Relaxed point defects in AlNbO4 (C2/m)

Each is one defect in a periodic cell, named by the atoms that it adds and removes. Nearby atoms may have rearranged, and its site needn't be the most stable one. Unless it was free, the lattice is the bulk crystal's, which may come from another functional.

Fe in place of one Al atom (Al31FeNb32O128, charge +2, atomic moments summing to 2.9 μB), loosely relaxed in r2SCAN:
192
Lattice="12.1351 7.5327 0.0015 -12.1351 7.5327 -0.0015 8.1773 0 12.3471" pbc="T T T"
O 1.622 3.76 0.19
O -4.416 5.647 0.19
O 7.715 5.648 0.196
O 1.641 7.534 0.195
O -4.416 9.42 0.19
O 7.715 9.419 0.196
O 1.623 11.307 0.19
O -10.504 7.534 0.25
Nb -1.8 3.77 1.61
Nb -7.829 5.617 1.616
Nb 4.278 5.655 1.622
Nb -1.782 7.533 1.613
Nb 10.323 7.533 1.61
Nb -7.829 9.449 1.616
Nb 4.278 9.41 1.622
Nb -1.799 11.295 1.61
O 3.691 3.752 1.825
O -2.326 5.649 1.84
O 9.805 5.66 1.837
O -8.44 7.533 1.837
O 3.739 7.533 1.834
O -2.326 9.417 1.84
O 9.805 9.406 1.837
O 3.691 11.313 1.825
Al 1.772 3.841 1.991
Al 7.875 5.642 2.011
Al -4.239 5.653 2.006
Fe -10.304 7.533 2.009
Al 1.805 7.533 2.011
Al -4.239 9.412 2.006
Al 7.875 9.423 2.011
Al 1.772 11.225 1.991
O 2.128 1.842 2.221
O -3.911 3.766 2.213
O 6.054 5.64 2.241
O -6.067 5.652 2.227
O 2.145 5.663 2.213
O -3.909 7.533 2.213
O 8.234 7.533 2.202
O -6.067 9.413 2.227
O 2.144 9.402 2.213
O 6.054 9.425 2.241
O -3.91 11.299 2.213
O 2.128 13.224 2.221
O -0.021 3.759 2.252
O -0.01 7.533 2.254
O 12.18 7.533 2.274
O -0.021 11.306 2.252
O 4.099 1.885 3.9
O -1.971 3.749 3.932
O 1.937 3.759 3.933
O 4.094 5.639 3.921
O -1.969 7.533 3.931
O 10.177 7.533 3.925
O 14.126 7.533 3.928
O 4.094 9.426 3.921
O -1.971 11.316 3.932
O 1.937 11.306 3.933
O 4.099 13.181 3.9
O -4.14 5.649 3.961
O 7.999 5.653 3.957
O 1.934 7.533 3.967
O -4.139 9.416 3.961
O 7.999 9.413 3.957
Al 2.295 1.922 4.198
Al 8.341 3.77 4.168
Al 2.276 5.656 4.174
Al -3.79 7.533 4.16
Al 8.338 7.533 4.172
Al 2.276 9.409 4.174
Al 8.341 11.296 4.168
Al 2.295 13.144 4.198
O 0.381 1.864 4.348
O 6.419 3.766 4.336
O 0.353 5.641 4.347
O -5.715 7.533 4.333
O 6.418 7.533 4.331
O 0.353 9.424 4.347
O 6.419 11.3 4.336
O 0.38 13.202 4.349
Nb 5.882 1.885 4.564
Nb -0.199 3.761 4.56
Nb 5.874 5.65 4.562
Nb -0.196 7.533 4.561
Nb 11.926 7.533 4.596
Nb 5.874 9.415 4.562
Nb -0.199 11.304 4.56
Nb 5.882 13.181 4.564
O 2.454 1.854 5.993
O 8.508 3.761 5.986
O 2.444 5.632 5.986
O -3.62 7.532 5.985
O 8.523 7.532 5.984
O 2.443 9.431 5.986
O 8.508 11.302 5.986
O 2.454 13.209 5.993
O 5.723 1.88 6.361
O -0.342 3.751 6.361
O 5.729 5.65 6.361
O -0.364 7.534 6.365
O 11.78 7.534 6.387
O 5.729 9.417 6.362
O -0.342 11.316 6.361
O 5.723 13.187 6.361
Nb 2.296 1.88 7.808
Nb 8.364 3.768 7.79
Nb 2.3 5.647 7.793
Nb -3.782 7.532 7.78
Nb 8.365 7.532 7.792
Nb 2.3 9.418 7.793
Nb 8.364 11.297 7.79
Nb 2.296 13.184 7.808
O 7.817 1.878 8.007
O 1.747 3.762 8.004
O 7.821 5.648 8.005
O 1.749 7.533 7.994
O 13.876 7.533 8.019
O 7.821 9.417 8.005
O 1.747 11.303 8.004
O 7.817 13.187 8.007
Al 5.896 1.886 8.186
Al -0.171 3.766 8.186
Al 5.899 5.65 8.185
Al -0.166 7.533 8.178
Al 11.961 7.533 8.213
Al 5.9 9.415 8.185
Al -0.171 11.3 8.186
Al 5.897 13.179 8.186
O 4.076 1.876 8.425
O 6.241 3.764 8.383
O 10.143 3.751 8.433
O 0.166 5.65 8.389
O 4.077 5.648 8.418
O 12.302 5.649 8.399
O -5.888 7.533 8.381
O 6.242 7.533 8.384
O 10.141 7.532 8.435
O 0.166 9.416 8.389
O 4.077 9.417 8.418
O 12.302 9.416 8.399
O 6.241 11.301 8.383
O 10.143 11.314 8.433
O 4.076 13.189 8.425
O -1.996 7.533 8.47
O 6.024 1.88 10.136
O 8.184 3.763 10.102
O 12.086 3.759 10.145
O 2.119 5.648 10.099
O 6.024 5.648 10.134
O 14.25 5.649 10.106
O -3.947 7.533 10.126
O -0.044 7.533 10.133
O 8.183 7.532 10.103
O 2.119 9.417 10.099
O 6.024 9.417 10.135
O 14.25 9.416 10.106
O 8.184 11.302 10.102
O 12.086 11.306 10.145
O 6.024 13.186 10.136
O 12.087 7.533 10.155
Al 6.36 3.766 10.334
Al 0.305 5.648 10.334
Al 12.43 5.647 10.346
Al 6.362 7.533 10.336
Al 18.487 7.533 10.331
Al 0.305 9.417 10.334
Al 12.43 9.419 10.346
Al 6.36 11.299 10.334
O 4.445 3.764 10.513
O 10.508 5.647 10.527
O 4.445 7.533 10.514
O 16.583 7.533 10.528
O 10.508 9.418 10.527
O 4.445 11.301 10.513
O -1.622 5.663 10.555
O -1.622 9.403 10.556
Nb 9.959 3.776 10.727
Nb 3.901 5.65 10.731
Nb 16.029 5.647 10.736
Nb -2.164 7.533 10.681
Nb 9.956 7.533 10.736
Nb 3.901 9.415 10.731
Nb 16.029 9.419 10.736
Nb 9.959 11.29 10.727
O 6.533 3.76 12.158
O 12.599 5.634 12.169
O 0.474 5.67 12.163
O 6.538 7.532 12.159
O 18.678 7.532 12.165
O 0.475 9.393 12.163
O 12.599 9.429 12.169
O 6.533 11.304 12.158
